Relaxed crystal structures

Ni3Pt5 (Im-3m), relaxed in r2SCAN:
{"group": "Im-3m", "cell": {"a": 7.622}, "sites": [["Ni", "12e", 0.2408, 0, 0], ["Pt", "12d", 0.25, 0, 0.5], ["Pt", "8c", 0.25, 0.25, 0.25]]}

Ni2RuPt (P4/mmm), relaxed in r2SCAN:
{"group": "P4/mmm", "cell": {"a": 3.796, "c": 3.595}, "sites": [["Ru", "1a", 0, 0, 0], ["Pt", "1c", 0.5, 0.5, 0], ["Ni", "2e", 0, 0.5, 0.5]]}

Ni2RhPt (P4/mmm), relaxed in r2SCAN:
{"group": "P4/mmm", "cell": {"a": 3.783, "c": 3.571}, "sites": [["Rh", "1a", 0, 0, 0], ["Pt", "1c", 0.5, 0.5, 0], ["Ni", "2e", 0, 0.5, 0.5]]}

Ni8RuPt7 (P4/mmm), relaxed in r2SCAN:
{"group": "P4/mmm", "cell": {"a": 7.632, "c": 3.588}, "sites": [["Ru", "1a", 0, 0, 0], ["Pt", "1c", 0.5, 0.5, 0], ["Pt", "2f", 0, 0.5, 0], ["Pt", "4j", 0.2481, 0.2481, 0], ["Ni", "4m", 0.2442, 0, 0.5], ["Ni", "4o", 0.2511, 0.5, 0.5]]}

Ni6RuPt5 (Pmmm), relaxed in r2SCAN:
{"group": "Pmmm", "cell": {"a": 3.816, "b": 11.434, "c": 3.592}, "sites": [["Ru", "1a", 0, 0, 0], ["Pt", "2m", 0, 0.3343, 0], ["Pt", "2o", 0.5, 0.1643, 0], ["Pt", "1f", 0.5, 0.5, 0], ["Ni", "1d", 0.5, 0, 0.5], ["Ni", "2p", 0.5, 0.3297, 0.5], ["Ni", "2n", 0, 0.1601, 0.5], ["Ni", "1g", 0, 0.5, 0.5]]}

Ni5RuPt4 (Cmmm), relaxed in r2SCAN:
{"group": "Cmmm", "cell": {"a": 3.818, "b": 19.034, "c": 3.592}, "sites": [["Ru", "2a", 0, 0, 0], ["Pt", "4i", 0, 0.2006, 0], ["Pt", "4i", 0, 0.401, 0], ["Ni", "2c", 0.5, 0, 0.5], ["Ni", "4j", 0, 0.0957, 0.5], ["Ni", "4j", 0, 0.3015, 0.5]]}

Ni5RuPt5Cu (Pmmm), relaxed in r2SCAN:
{"group": "Pmmm", "cell": {"a": 3.828, "b": 11.439, "c": 3.594}, "sites": [["Ru", "1a", 0, 0, 0], ["Pt", "2m", 0, 0.3322, 0], ["Pt", "2o", 0.5, 0.1637, 0], ["Pt", "1f", 0.5, 0.5, 0], ["Ni", "1d", 0.5, 0, 0.5], ["Ni", "2p", 0.5, 0.3295, 0.5], ["Ni", "2n", 0, 0.1596, 0.5], ["Cu", "1g", 0, 0.5, 0.5]]}

CoNi5RuPt5 (Pmmm), relaxed in r2SCAN:
{"group": "Pmmm", "cell": {"a": 3.82, "b": 11.412, "c": 3.608}, "sites": [["Ru", "1a", 0, 0, 0], ["Pt", "2m", 0, 0.3333, 0], ["Pt", "2o", 0.5, 0.1645, 0], ["Pt", "1f", 0.5, 0.5, 0], ["Ni", "1d", 0.5, 0, 0.5], ["Ni", "2p", 0.5, 0.3314, 0.5], ["Ni", "2n", 0, 0.1589, 0.5], ["Co", "1g", 0, 0.5, 0.5]]}

Ni6RuPt5 (P4/mmm), relaxed in r2SCAN:
{"group": "P4/mmm", "cell": {"a": 2.689, "c": 21.419}, "sites": [["Ru", "1a", 0, 0, 0], ["Ni", "2h", 0.5, 0.5, 0.0786], ["Pt", "2g", 0, 0, 0.1635], ["Ni", "2h", 0.5, 0.5, 0.2474], ["Pt", "2g", 0, 0, 0.3315], ["Ni", "2h", 0.5, 0.5, 0.4158], ["Pt", "1b", 0, 0, 0.5]]}

Ni6RuPt5 (Pmmm), relaxed in r2SCAN:
{"group": "Pmmm", "cell": {"a": 3.785, "b": 11.2, "c": 3.691}, "sites": [["Pt", "1a", 0, 0, 0], ["Pt", "2m", 0, 0.3446, 0], ["Pt", "2o", 0.5, 0.1755, 0], ["Ni", "1f", 0.5, 0.5, 0], ["Ru", "1d", 0.5, 0, 0.5], ["Ni", "2p", 0.5, 0.3493, 0.5], ["Ni", "2n", 0, 0.1725, 0.5], ["Ni", "1g", 0, 0.5, 0.5]]}
